Relaxed structures from a DFT study of an adlayer of atomic I on Si-terminated NbSi2(10-12)

They can include metastable forms and reference structures, such as a clean host or a free molecule. Learned potentials proposed many of the starting structures, and made any amorphous part.

A slab (I6Nb27Si60), relaxed in rev-vdW-DF2 with the first 45 atoms held:
93
Lattice="14.3393 0 0 -4.658 10.7008 0 0 0 25" pbc="T T F"
Si 10.837 1.617 6
Si 6.56 2.243 6.037
Si -0.275 5.184 6
Si 9.787 5.81 6.037
Si 2.952 8.751 6
Si -1.325 9.377 6.037
Si 13.782 0.504 6.487
Si 2.67 4.071 6.487
Si 5.897 7.638 6.487
Nb 8.364 0.541 6.881
Si 4.105 1.081 6.863
Nb 11.592 4.108 6.881
Si 7.332 4.648 6.863
Nb 0.479 7.674 6.881
Si 10.559 8.215 6.863
Nb 0.284 2.986 7.313
Nb 3.511 6.553 7.313
Nb 6.738 10.12 7.313
Nb 1.702 0.082 7.744
Nb 4.929 3.648 7.744
Nb 8.156 7.215 7.744
Si 9.119 3.031 7.763
Si -1.993 6.598 7.763
Si 1.234 10.165 7.763
Si 12.238 1.901 8.138
Si 1.126 5.468 8.138
Si 4.353 9.035 8.138
Si 6.803 2.023 8.588
Si 2.526 2.649 8.626
Si 10.03 5.59 8.588
Si 5.753 6.216 8.626
Si -1.082 9.157 8.588
Si 8.981 9.783 8.626
Si 9.748 0.911 9.076
Si -1.364 4.478 9.076
Si 1.863 8.045 9.076
Nb 4.331 0.947 9.47
Si 0.071 1.487 9.451
Nb 7.558 4.514 9.47
Si 3.298 5.054 9.451
Nb 10.785 8.081 9.47
Si 6.525 8.621 9.451
Nb 10.589 3.393 9.901
Nb -0.523 6.96 9.901
Nb 2.704 10.526 9.901
Nb 12.009 0.51 10.326
Si 5.094 3.435 10.325
Nb 0.898 4.083 10.321
Si 8.328 6.991 10.322
Nb 4.12 7.626 10.293
Si -2.789 10.559 10.328
Si 8.214 2.311 10.706
Si 11.443 5.871 10.7
Si 0.345 9.427 10.71
Si 12.855 3.123 11.14
Si 1.74 6.699 11.146
Si 4.951 10.198 11.146
Si 2.702 2.408 11.222
Si 9.156 9.524 11.217
Si 5.915 5.972 11.255
Si 5.751 1.325 11.726
Si 8.952 4.878 11.72
Si -2.159 8.451 11.719
Nb 0.271 1.372 11.989
Nb 3.507 4.968 11.997
Nb 6.732 8.5 11.995
Si 10.455 1.835 12.145
Si -0.661 5.413 12.167
Si 2.612 9.004 12.194
Nb 3.353 0.222 12.437
Nb 6.601 3.762 12.415
Nb 9.829 7.328 12.414
Nb 8.007 0.858 12.883
Nb 11.189 4.432 12.883
Si 4.363 7.325 12.947
Nb 0.073 7.973 12.895
Si 12.269 0.044 12.968
Si 1.123 3.637 12.951
Si 4.225 2.776 13.115
Si 7.492 6.321 13.113
Si -3.645 9.888 13.105
Si 12.633 2.284 13.424
Si 1.546 5.863 13.437
Si 8.967 3.206 13.528
Si -2.173 6.782 13.522
Si 4.96 9.677 13.528
Si 1.009 10.288 13.492
I 3.129 1.54 15.142
I 6.708 4.956 15.188
I 9.892 8.567 15.198
I 6.861 0.581 15.587
I 12.254 3.62 15.614
I 1.079 7.163 15.632

A slab (I6Nb27Si60), relaxed in rev-vdW-DF2 with the first 45 atoms held:
93
Lattice="14.3393 0 0 -4.658 10.7008 0 0 0 25" pbc="T T F"
Si 10.837 1.617 6
Si 6.56 2.243 6.037
Si -0.275 5.184 6
Si 9.787 5.81 6.037
Si 2.952 8.751 6
Si -1.325 9.377 6.037
Si 13.782 0.504 6.487
Si 2.67 4.071 6.487
Si 5.897 7.638 6.487
Nb 8.364 0.541 6.881
Si 4.105 1.081 6.863
Nb 11.592 4.108 6.881
Si 7.332 4.648 6.863
Nb 0.479 7.674 6.881
Si 10.559 8.215 6.863
Nb 0.284 2.986 7.313
Nb 3.511 6.553 7.313
Nb 6.738 10.12 7.313
Nb 1.702 0.082 7.744
Nb 4.929 3.648 7.744
Nb 8.156 7.215 7.744
Si 9.119 3.031 7.763
Si -1.993 6.598 7.763
Si 1.234 10.165 7.763
Si 12.238 1.901 8.138
Si 1.126 5.468 8.138
Si 4.353 9.035 8.138
Si 6.803 2.023 8.588
Si 2.526 2.649 8.626
Si 10.03 5.59 8.588
Si 5.753 6.216 8.626
Si -1.082 9.157 8.588
Si 8.981 9.783 8.626
Si 9.748 0.911 9.076
Si -1.364 4.478 9.076
Si 1.863 8.045 9.076
Nb 4.331 0.947 9.47
Si 0.071 1.487 9.451
Nb 7.558 4.514 9.47
Si 3.298 5.054 9.451
Nb 10.785 8.081 9.47
Si 6.525 8.621 9.451
Nb 10.589 3.393 9.901
Nb -0.523 6.96 9.901
Nb 2.704 10.526 9.901
Nb 12.009 0.496 10.294
Si 5.096 3.438 10.325
Nb 0.903 4.077 10.291
Si 8.32 7.004 10.306
Nb 4.124 7.628 10.288
Si -2.797 10.553 10.312
Si 8.228 2.292 10.712
Si 11.457 5.86 10.706
Si 0.333 9.432 10.704
Si 12.841 3.036 11.121
Si 4.948 10.179 11.124
Si 2.683 2.408 11.228
Si 1.72 6.642 11.151
Si 9.174 9.569 11.226
Si 5.923 5.986 11.26
Si 5.722 1.313 11.737
Si 8.953 4.885 11.739
Si -2.165 8.486 11.721
Nb 0.299 1.359 12.025
Nb 3.498 4.966 11.996
Nb 6.752 8.519 12.007
Si 10.511 1.868 12.194
Si -0.654 5.451 12.206
Si 2.585 9.002 12.186
Nb 3.324 0.21 12.418
Nb 6.575 3.776 12.445
Nb 9.812 7.352 12.379
Nb 0.099 7.962 12.842
Si 12.302 0.31 12.931
Nb 7.978 0.833 12.868
Si 1.174 3.954 12.906
Nb 11.213 4.412 12.87
Si 4.357 7.449 12.918
Si 4.195 2.758 13.102
Si 7.478 6.335 13.132
Si -3.766 9.757 13.216
Si -1.152 2.917 13.516
Si 8.909 3.121 13.507
Si -2.264 6.764 13.524
Si 5.233 9.97 13.527
Si 0.992 10.256 13.507
Si 2.04 6.41 13.734
I 3.065 1.528 15.1
I 6.354 5.053 15.116
I 6.849 0.52 15.575
I 10.124 4.046 15.591
I -1.049 7.74 15.562
I 2.479 5.802 16.18

A slab (I6Nb27Si60), relaxed in rev-vdW-DF2 with the first 45 atoms held:
93
Lattice="14.3393 0 0 -4.658 10.7008 0 0 0 25" pbc="T T F"
Si 10.837 1.617 6
Si 6.56 2.243 6.037
Si -0.275 5.184 6
Si 9.787 5.81 6.037
Si 2.952 8.751 6
Si -1.325 9.377 6.037
Si 13.782 0.504 6.487
Si 2.67 4.071 6.487
Si 5.897 7.638 6.487
Nb 8.364 0.541 6.881
Si 4.105 1.081 6.863
Nb 11.592 4.108 6.881
Si 7.332 4.648 6.863
Nb 0.479 7.674 6.881
Si 10.559 8.215 6.863
Nb 0.284 2.986 7.313
Nb 3.511 6.553 7.313
Nb 6.738 10.12 7.313
Nb 1.702 0.082 7.744
Nb 4.929 3.648 7.744
Nb 8.156 7.215 7.744
Si 9.119 3.031 7.763
Si -1.993 6.598 7.763
Si 1.234 10.165 7.763
Si 12.238 1.901 8.138
Si 1.126 5.468 8.138
Si 4.353 9.035 8.138
Si 6.803 2.023 8.588
Si 2.526 2.649 8.626
Si 10.03 5.59 8.588
Si 5.753 6.216 8.626
Si -1.082 9.157 8.588
Si 8.981 9.783 8.626
Si 9.748 0.911 9.076
Si -1.364 4.478 9.076
Si 1.863 8.045 9.076
Nb 4.331 0.947 9.47
Si 0.071 1.487 9.451
Nb 7.558 4.514 9.47
Si 3.298 5.054 9.451
Nb 10.785 8.081 9.47
Si 6.525 8.621 9.451
Nb 10.589 3.393 9.901
Nb -0.523 6.96 9.901
Nb 2.704 10.526 9.901
Nb 12.008 0.501 10.298
Si 5.115 3.448 10.325
Nb 0.896 4.068 10.299
Si 8.342 7.015 10.325
Nb 4.123 7.635 10.299
Si -2.77 10.582 10.325
Si 8.239 2.284 10.715
Si 11.466 5.851 10.715
Si 0.354 9.418 10.715
Si 12.825 3.092 11.167
Si 1.713 6.66 11.167
Si 4.94 10.227 11.167
Si 2.698 2.425 11.258
Si 5.925 5.992 11.258
Si 9.152 9.558 11.258
Si 5.784 1.35 11.704
Si 9.011 4.917 11.704
Si -2.101 8.483 11.704
Nb 0.295 1.409 11.993
Nb 3.522 4.976 11.992
Nb 6.749 8.543 11.992
Si 10.467 1.879 12.176
Si -0.645 5.446 12.177
Si 2.582 9.013 12.177
Nb 3.433 0.232 12.4
Nb 6.66 3.799 12.4
Nb 9.887 7.365 12.4
Si 12.219 0.201 12.945
Nb 8.022 0.889 12.94
Si 1.106 3.768 12.945
Nb 11.25 4.456 12.94
Si 4.334 7.335 12.945
Nb 0.137 8.023 12.94
Si 4.312 2.788 13.077
Si 7.54 6.355 13.077
Si -3.573 9.922 13.077
Si 12.816 2.486 13.538
Si 1.704 6.054 13.538
Si 4.932 9.621 13.538
Si 9.025 3.223 13.62
Si -2.087 6.79 13.619
Si 1.14 10.357 13.619
I 3.469 1.494 15.141
I 6.697 5.061 15.141
I 9.924 8.628 15.141
I 8.6 1.68 15.766
I 11.828 5.246 15.765
I 0.715 8.814 15.765

A slab (I10Nb27Si60), relaxed in rev-vdW-DF2 with the first 45 atoms held:
97
Lattice="14.3393 0 0 -4.658 10.7008 0 0 0 25" pbc="T T F"
Si 10.837 1.617 6
Si 6.56 2.243 6.037
Si -0.275 5.184 6
Si 9.787 5.81 6.037
Si 2.952 8.751 6
Si -1.325 9.377 6.037
Si 13.782 0.504 6.487
Si 2.67 4.071 6.487
Si 5.897 7.638 6.487
Nb 8.364 0.541 6.881
Si 4.105 1.081 6.863
Nb 11.592 4.108 6.881
Si 7.332 4.648 6.863
Nb 0.479 7.674 6.881
Si 10.559 8.215 6.863
Nb 0.284 2.986 7.313
Nb 3.511 6.553 7.313
Nb 6.738 10.12 7.313
Nb 1.702 0.082 7.744
Nb 4.929 3.648 7.744
Nb 8.156 7.215 7.744
Si 9.119 3.031 7.763
Si -1.993 6.598 7.763
Si 1.234 10.165 7.763
Si 12.238 1.901 8.138
Si 1.126 5.468 8.138
Si 4.353 9.035 8.138
Si 6.803 2.023 8.588
Si 2.526 2.649 8.626
Si 10.03 5.59 8.588
Si 5.753 6.216 8.626
Si -1.082 9.157 8.588
Si 8.981 9.783 8.626
Si 9.748 0.911 9.076
Si -1.364 4.478 9.076
Si 1.863 8.045 9.076
Nb 4.331 0.947 9.47
Si 0.071 1.487 9.451
Nb 7.558 4.514 9.47
Si 3.298 5.054 9.451
Nb 10.785 8.081 9.47
Si 6.525 8.621 9.451
Nb 10.589 3.393 9.901
Nb -0.523 6.96 9.901
Nb 2.704 10.526 9.901
Nb 12.016 0.494 10.293
Si 5.083 3.453 10.347
Nb 0.894 4.059 10.272
Si 8.302 6.987 10.326
Nb 4.122 7.652 10.35
Si -2.79 10.568 10.32
Si 8.224 2.275 10.724
Si 11.436 5.865 10.708
Si 0.274 9.443 10.682
Si 12.845 3.065 11.143
Si 4.99 10.257 11.107
Si 2.717 2.431 11.237
Si 1.736 6.636 11.212
Si 9.189 9.545 11.195
Si 5.88 5.983 11.275
Si -2.178 8.456 11.733
Si 5.749 1.317 11.769
Si 8.975 4.872 11.753
Nb 0.289 1.384 11.979
Nb 3.458 4.94 12.038
Nb 6.803 8.563 11.962
Si 2.392 8.981 12.003
Si 10.501 1.86 12.099
Si -0.69 5.403 12.153
Nb 3.344 0.223 12.432
Nb 6.622 3.743 12.437
Nb 9.798 7.34 12.418
Nb 0.039 7.963 12.824
Si 12.345 0.393 12.89
Nb 8.066 0.72 12.88
Si 1.101 3.773 12.874
Nb 11.242 4.352 12.861
Si 4.498 8.569 12.966
Si 4.25 2.777 13.141
Si 7.452 6.32 13.084
Si -3.686 9.893 13.119
Si 8.956 3.052 13.505
Si -2.263 6.695 13.514
Si 0.995 10.241 13.509
Si -1.179 2.759 13.745
Si 1.334 5.952 13.828
Si 5.661 10.418 13.981
I 3.874 6.604 14.565
I 3.187 1.504 15.12
I 9.458 8.649 15.058
I 6.802 4.869 15.19
I -1.175 7.935 15.502
I 6.955 0.338 15.564
I 10.326 3.82 15.59
I 13.53 1.772 16.087
I 1.115 5.024 16.247
I 5.897 9.695 16.391

A slab (I10Nb27Si60), relaxed in rev-vdW-DF2 with the first 45 atoms held:
97
Lattice="14.3393 0 0 -4.658 10.7008 0 0 0 25" pbc="T T F"
Si 10.837 1.617 6
Si 6.56 2.243 6.037
Si -0.275 5.184 6
Si 9.787 5.81 6.037
Si 2.952 8.751 6
Si -1.325 9.377 6.037
Si 13.782 0.504 6.487
Si 2.67 4.071 6.487
Si 5.897 7.638 6.487
Nb 8.364 0.541 6.881
Si 4.105 1.081 6.863
Nb 11.592 4.108 6.881
Si 7.332 4.648 6.863
Nb 0.479 7.674 6.881
Si 10.559 8.215 6.863
Nb 0.284 2.986 7.313
Nb 3.511 6.553 7.313
Nb 6.738 10.12 7.313
Nb 1.702 0.082 7.744
Nb 4.929 3.648 7.744
Nb 8.156 7.215 7.744
Si 9.119 3.031 7.763
Si -1.993 6.598 7.763
Si 1.234 10.165 7.763
Si 12.238 1.901 8.138
Si 1.126 5.468 8.138
Si 4.353 9.035 8.138
Si 6.803 2.023 8.588
Si 2.526 2.649 8.626
Si 10.03 5.59 8.588
Si 5.753 6.216 8.626
Si -1.082 9.157 8.588
Si 8.981 9.783 8.626
Si 9.748 0.911 9.076
Si -1.364 4.478 9.076
Si 1.863 8.045 9.076
Nb 4.331 0.947 9.47
Si 0.071 1.487 9.451
Nb 7.558 4.514 9.47
Si 3.298 5.054 9.451
Nb 10.785 8.081 9.47
Si 6.525 8.621 9.451
Nb 10.589 3.393 9.901
Nb -0.523 6.96 9.901
Nb 2.704 10.526 9.901
Nb 12.016 0.494 10.293
Si 5.083 3.452 10.347
Nb 0.894 4.059 10.271
Si 8.302 6.987 10.326
Nb 4.123 7.652 10.35
Si -2.79 10.568 10.32
Si 8.223 2.275 10.723
Si 11.436 5.864 10.708
Si 0.273 9.443 10.682
Si 12.845 3.065 11.143
Si 4.989 10.257 11.107
Si 2.717 2.431 11.238
Si 1.736 6.635 11.212
Si 9.189 9.545 11.196
Si 5.88 5.983 11.275
Si -2.178 8.455 11.733
Si 5.748 1.317 11.768
Si 8.976 4.872 11.752
Nb 0.289 1.384 11.979
Nb 3.458 4.94 12.038
Nb 6.804 8.563 11.962
Si 2.392 8.981 12.003
Si 10.499 1.86 12.099
Si -0.69 5.403 12.153
Nb 3.345 0.223 12.432
Nb 6.622 3.742 12.437
Nb 9.798 7.34 12.418
Nb 0.039 7.963 12.824
Si 12.344 0.394 12.89
Nb 8.066 0.721 12.88
Si 1.101 3.773 12.874
Nb 11.242 4.351 12.862
Si 4.499 8.567 12.966
Si 4.25 2.777 13.141
Si 7.452 6.319 13.083
Si -3.685 9.893 13.119
Si 8.954 3.054 13.505
Si -2.263 6.694 13.515
Si 0.995 10.241 13.509
Si -1.178 2.757 13.745
Si 1.335 5.951 13.828
Si 5.66 10.418 13.98
I 3.876 6.604 14.564
I 3.189 1.504 15.12
I 9.458 8.649 15.058
I 6.806 4.867 15.19
I -1.174 7.935 15.503
I 6.954 0.337 15.564
I 10.327 3.814 15.592
I 13.535 1.77 16.087
I 1.117 5.024 16.247
I 5.897 9.701 16.392

A slab (I10Nb27Si60), relaxed in rev-vdW-DF2 with the first 45 atoms held:
97
Lattice="14.3393 0 0 -4.658 10.7008 0 0 0 25" pbc="T T F"
Si 10.837 1.617 6
Si 6.56 2.243 6.037
Si -0.275 5.184 6
Si 9.787 5.81 6.037
Si 2.952 8.751 6
Si -1.325 9.377 6.037
Si 13.782 0.504 6.487
Si 2.67 4.071 6.487
Si 5.897 7.638 6.487
Nb 8.364 0.541 6.881
Si 4.105 1.081 6.863
Nb 11.592 4.108 6.881
Si 7.332 4.648 6.863
Nb 0.479 7.674 6.881
Si 10.559 8.215 6.863
Nb 0.284 2.986 7.313
Nb 3.511 6.553 7.313
Nb 6.738 10.12 7.313
Nb 1.702 0.082 7.744
Nb 4.929 3.648 7.744
Nb 8.156 7.215 7.744
Si 9.119 3.031 7.763
Si -1.993 6.598 7.763
Si 1.234 10.165 7.763
Si 12.238 1.901 8.138
Si 1.126 5.468 8.138
Si 4.353 9.035 8.138
Si 6.803 2.023 8.588
Si 2.526 2.649 8.626
Si 10.03 5.59 8.588
Si 5.753 6.216 8.626
Si -1.082 9.157 8.588
Si 8.981 9.783 8.626
Si 9.748 0.911 9.076
Si -1.364 4.478 9.076
Si 1.863 8.045 9.076
Nb 4.331 0.947 9.47
Si 0.071 1.487 9.451
Nb 7.558 4.514 9.47
Si 3.298 5.054 9.451
Nb 10.785 8.081 9.47
Si 6.525 8.621 9.451
Nb 10.589 3.393 9.901
Nb -0.523 6.96 9.901
Nb 2.704 10.526 9.901
Nb 12.016 0.5 10.308
Si 5.09 3.426 10.322
Nb 0.898 4.072 10.286
Si 8.32 7.022 10.307
Nb 4.113 7.641 10.283
Si -2.808 10.562 10.331
Si 8.228 2.282 10.69
Si 11.465 5.859 10.691
Si 0.332 9.426 10.696
Si 12.839 3.062 11.149
Si 2.673 2.404 11.216
Si 5.83 5.947 11.17
Si 1.711 6.64 11.152
Si 4.965 10.174 11.153
Si 9.161 9.592 11.29
Si 5.724 1.287 11.747
Si 9.028 4.814 11.678
Si -2.158 8.449 11.721
Nb 0.292 1.391 12.019
Nb 3.482 4.956 12.004
Nb 6.748 8.507 12.103
Si 10.454 1.865 12.171
Si -0.672 5.436 12.205
Si 2.581 8.981 12.183
Nb 3.333 0.203 12.417
Nb 6.575 3.736 12.45
Nb 9.792 7.324 12.385
Nb 8.002 0.808 12.828
Nb 11.233 4.384 12.832
Nb 0.09 7.95 12.83
Si 1.182 3.977 12.904
Si 7.434 6.124 12.893
Si 4.389 7.499 12.928
Si 12.313 0.481 12.952
Si 4.201 2.748 13.066
Si -3.661 9.83 13.279
Si 8.889 3.122 13.526
Si -2.279 6.731 13.532
Si 1.011 10.236 13.512
Si 2.171 6.589 13.745
Si -0.994 3.102 13.768
Si 5.498 10.315 13.785
I 8.117 7.744 14.721
I 3.197 1.562 15.061
I 6.04 4.47 15.196
I 6.95 0.401 15.538
I 10.12 4.052 15.546
I -0.972 7.578 15.539
I -4.051 10.043 15.862
I 2.643 6.255 16.217
I -0.484 3.118 16.258
I 5.934 10.236 16.314

A slab (I10Nb27Si60), relaxed in rev-vdW-DF2 with the first 45 atoms held:
97
Lattice="14.3393 0 0 -4.658 10.7008 0 0 0 25" pbc="T T F"
Si 10.837 1.617 6
Si 6.56 2.243 6.037
Si -0.275 5.184 6
Si 9.787 5.81 6.037
Si 2.952 8.751 6
Si -1.325 9.377 6.037
Si 13.782 0.504 6.487
Si 2.67 4.071 6.487
Si 5.897 7.638 6.487
Nb 8.364 0.541 6.881
Si 4.105 1.081 6.863
Nb 11.592 4.108 6.881
Si 7.332 4.648 6.863
Nb 0.479 7.674 6.881
Si 10.559 8.215 6.863
Nb 0.284 2.986 7.313
Nb 3.511 6.553 7.313
Nb 6.738 10.12 7.313
Nb 1.702 0.082 7.744
Nb 4.929 3.648 7.744
Nb 8.156 7.215 7.744
Si 9.119 3.031 7.763
Si -1.993 6.598 7.763
Si 1.234 10.165 7.763
Si 12.238 1.901 8.138
Si 1.126 5.468 8.138
Si 4.353 9.035 8.138
Si 6.803 2.023 8.588
Si 2.526 2.649 8.626
Si 10.03 5.59 8.588
Si 5.753 6.216 8.626
Si -1.082 9.157 8.588
Si 8.981 9.783 8.626
Si 9.748 0.911 9.076
Si -1.364 4.478 9.076
Si 1.863 8.045 9.076
Nb 4.331 0.947 9.47
Si 0.071 1.487 9.451
Nb 7.558 4.514 9.47
Si 3.298 5.054 9.451
Nb 10.785 8.081 9.47
Si 6.525 8.621 9.451
Nb 10.589 3.393 9.901
Nb -0.523 6.96 9.901
Nb 2.704 10.526 9.901
Nb 12.014 0.497 10.284
Si 5.082 3.461 10.337
Nb 0.892 4.069 10.28
Si 8.311 6.992 10.316
Si -2.782 10.582 10.313
Nb 4.122 7.649 10.356
Si 8.226 2.29 10.708
Si 11.446 5.851 10.703
Si 0.287 9.431 10.704
Si 12.85 3.082 11.133
Si 4.986 10.248 11.118
Si 2.717 2.448 11.238
Si 1.728 6.655 11.243
Si 9.189 9.554 11.195
Si 5.89 5.992 11.28
Si 5.772 1.34 11.741
Si 8.978 4.893 11.718
Si -2.136 8.499 11.717
Nb 0.286 1.394 11.975
Nb 3.466 4.95 12.043
Nb 6.814 8.567 11.961
Si 10.549 1.836 12.108
Si 2.411 8.996 12.05
Si -0.676 5.397 12.176
Nb 3.367 0.255 12.411
Nb 6.641 3.752 12.391
Nb 9.85 7.356 12.366
Si 12.364 0.301 12.876
Nb 8.089 0.781 12.878
Si 1.105 3.728 12.892
Nb 11.234 4.391 12.873
Nb 0.055 7.989 12.954
Si 4.511 8.441 12.972
Si 4.264 2.784 13.136
Si 7.513 6.344 13.071
Si -3.638 9.914 13.087
Si 8.988 3.132 13.475
Si -2.212 6.723 13.545
Si 1.003 10.323 13.51
Si 13.007 2.626 13.698
Si 1.354 5.889 13.838
Si 5.626 10.347 13.939
I 4 6.466 14.593
I 3.2 1.497 15.108
I 9.826 8.616 15.098
I 7.212 4.745 15.207
I 6.985 0.47 15.534
I 11.496 5.208 15.676
I -0.38 8.37 15.782
I 13.242 1.763 16.084
I 1.155 4.871 16.209
I 5.924 9.518 16.315

A slab (I12Nb27Si60), relaxed in rev-vdW-DF2 with the first 45 atoms held:
99
Lattice="14.3393 0 0 -4.658 10.7008 0 0 0 25" pbc="T T F"
Si 10.837 1.617 6
Si 6.56 2.243 6.037
Si -0.275 5.184 6
Si 9.787 5.81 6.037
Si 2.952 8.751 6
Si -1.325 9.377 6.037
Si 13.782 0.504 6.487
Si 2.67 4.071 6.487
Si 5.897 7.638 6.487
Nb 8.364 0.541 6.881
Si 4.105 1.081 6.863
Nb 11.592 4.108 6.881
Si 7.332 4.648 6.863
Nb 0.479 7.674 6.881
Si 10.559 8.215 6.863
Nb 0.284 2.986 7.313
Nb 3.511 6.553 7.313
Nb 6.738 10.12 7.313
Nb 1.702 0.082 7.744
Nb 4.929 3.648 7.744
Nb 8.156 7.215 7.744
Si 9.119 3.031 7.763
Si -1.993 6.598 7.763
Si 1.234 10.165 7.763
Si 12.238 1.901 8.138
Si 1.126 5.468 8.138
Si 4.353 9.035 8.138
Si 6.803 2.023 8.588
Si 2.526 2.649 8.626
Si 10.03 5.59 8.588
Si 5.753 6.216 8.626
Si -1.082 9.157 8.588
Si 8.981 9.783 8.626
Si 9.748 0.911 9.076
Si -1.364 4.478 9.076
Si 1.863 8.045 9.076
Nb 4.331 0.947 9.47
Si 0.071 1.487 9.451
Nb 7.558 4.514 9.47
Si 3.298 5.054 9.451
Nb 10.785 8.081 9.47
Si 6.525 8.621 9.451
Nb 10.589 3.393 9.901
Nb -0.523 6.96 9.901
Nb 2.704 10.526 9.901
Nb 12.012 0.509 10.299
Nb 0.882 4.072 10.289
Si 8.292 6.973 10.324
Si -2.78 10.599 10.302
Si 5.099 3.468 10.353
Nb 4.128 7.643 10.355
Si 8.236 2.291 10.741
Si 11.427 5.839 10.689
Si 0.297 9.42 10.679
Si 2.739 2.451 11.136
Si 12.846 3.053 11.135
Si 4.989 10.256 11.118
Si 9.143 9.535 11.166
Si 1.722 6.636 11.252
Si 5.896 5.991 11.355
Si 5.794 1.321 11.718
Si -2.114 8.466 11.67
Si 8.929 4.87 11.807
Nb 3.465 4.917 12.007
Nb 6.816 8.552 11.958
Si 2.389 8.991 12.032
Nb 0.336 1.42 12.096
Si -0.733 5.436 12.137
Si 10.452 1.905 12.196
Nb 9.826 7.346 12.349
Nb 3.343 0.248 12.39
Nb 6.617 3.709 12.482
Nb 11.211 4.418 12.848
Si 12.338 0.358 12.886
Nb 8.073 0.715 12.869
Si 1.025 3.901 12.882
Nb 0.047 7.989 12.896
Si 4.504 8.511 12.967
Si -3.651 9.809 12.972
Si 4.214 2.716 13.099
Si 7.492 6.312 13.261
Si -2.211 6.752 13.537
Si 0.954 10.31 13.512
Si 12.979 2.707 13.735
Si 8.94 3.088 13.76
Si 1.32 5.972 13.978
Si 5.657 10.372 13.971
I 3.961 6.472 14.526
I 2.031 1.445 14.645
I 9.733 8.742 15.026
I 5.543 3.26 15.245
I 2.404 10.67 15.527
I 11.511 5.347 15.607
I -0.681 8.51 15.671
I 7.465 6.236 15.816
I 13.139 1.967 16.183
I 9.187 2.813 16.318
I 1.165 5.096 16.396
I 5.922 9.714 16.379

A slab (I12Nb27Si60), relaxed in rev-vdW-DF2 with the first 45 atoms held:
99
Lattice="14.3393 0 0 -4.658 10.7008 0 0 0 25" pbc="T T F"
Si 10.837 1.617 6
Si 6.56 2.243 6.037
Si -0.275 5.184 6
Si 9.787 5.81 6.037
Si 2.952 8.751 6
Si -1.325 9.377 6.037
Si 13.782 0.504 6.487
Si 2.67 4.071 6.487
Si 5.897 7.638 6.487
Nb 8.364 0.541 6.881
Si 4.105 1.081 6.863
Nb 11.592 4.108 6.881
Si 7.332 4.648 6.863
Nb 0.479 7.674 6.881
Si 10.559 8.215 6.863
Nb 0.284 2.986 7.313
Nb 3.511 6.553 7.313
Nb 6.738 10.12 7.313
Nb 1.702 0.082 7.744
Nb 4.929 3.648 7.744
Nb 8.156 7.215 7.744
Si 9.119 3.031 7.763
Si -1.993 6.598 7.763
Si 1.234 10.165 7.763
Si 12.238 1.901 8.138
Si 1.126 5.468 8.138
Si 4.353 9.035 8.138
Si 6.803 2.023 8.588
Si 2.526 2.649 8.626
Si 10.03 5.59 8.588
Si 5.753 6.216 8.626
Si -1.082 9.157 8.588
Si 8.981 9.783 8.626
Si 9.748 0.911 9.076
Si -1.364 4.478 9.076
Si 1.863 8.045 9.076
Nb 4.331 0.947 9.47
Si 0.071 1.487 9.451
Nb 7.558 4.514 9.47
Si 3.298 5.054 9.451
Nb 10.785 8.081 9.47
Si 6.525 8.621 9.451
Nb 10.589 3.393 9.901
Nb -0.523 6.96 9.901
Nb 2.704 10.526 9.901
Nb 12.002 0.509 10.297
Si 5.078 3.428 10.346
Nb 0.892 4.059 10.283
Si 8.307 7 10.286
Nb 4.123 7.65 10.344
Si -2.768 10.607 10.332
Si 8.231 2.266 10.703
Si 11.451 5.846 10.693
Si 0.325 9.443 10.681
Si 9.145 9.551 11.143
Si 4.957 10.256 11.149
Si 2.766 2.449 11.241
Si 12.849 3.063 11.161
Si 5.864 5.97 11.242
Si 1.74 6.638 11.23
Si 9.004 4.911 11.687
Si -2.105 8.448 11.655
Si 5.758 1.328 11.787
Nb 6.792 8.563 11.943
Nb 3.473 4.905 12.048
Nb 0.305 1.395 12.1
Si 2.399 9.053 12.107
Si 10.505 1.882 12.184
Si -0.706 5.447 12.172
Nb 9.814 7.358 12.329
Nb 3.38 0.213 12.438
Nb 6.667 3.771 12.352
Nb 0.064 8.012 12.823
Si 12.304 0.32 12.905
Nb 8.064 0.848 12.897
Si 1.051 3.859 12.865
Nb 11.225 4.436 12.932
Si 4.488 8.243 12.941
Si 7.496 6.346 12.986
Si -3.696 9.771 12.999
Si 4.358 2.733 13.285
Si 8.983 3.181 13.546
Si -2.281 6.789 13.487
Si 12.946 2.657 13.763
Si 1.127 10.293 13.776
Si 1.299 5.98 13.893
Si 5.559 10.18 13.884
I 1.801 1.144 14.637
I 3.912 6.349 14.605
I 9.357 8.579 14.985
I 7.153 5.072 15.12
I -1.276 8.035 15.425
I 8.583 1.756 15.691
I 10.981 4.849 15.751
I 4.645 2.584 15.876
I 12.942 1.718 16.176
I 5.863 9.252 16.247
I 1.714 9.63 16.223
I 0.922 4.989 16.252
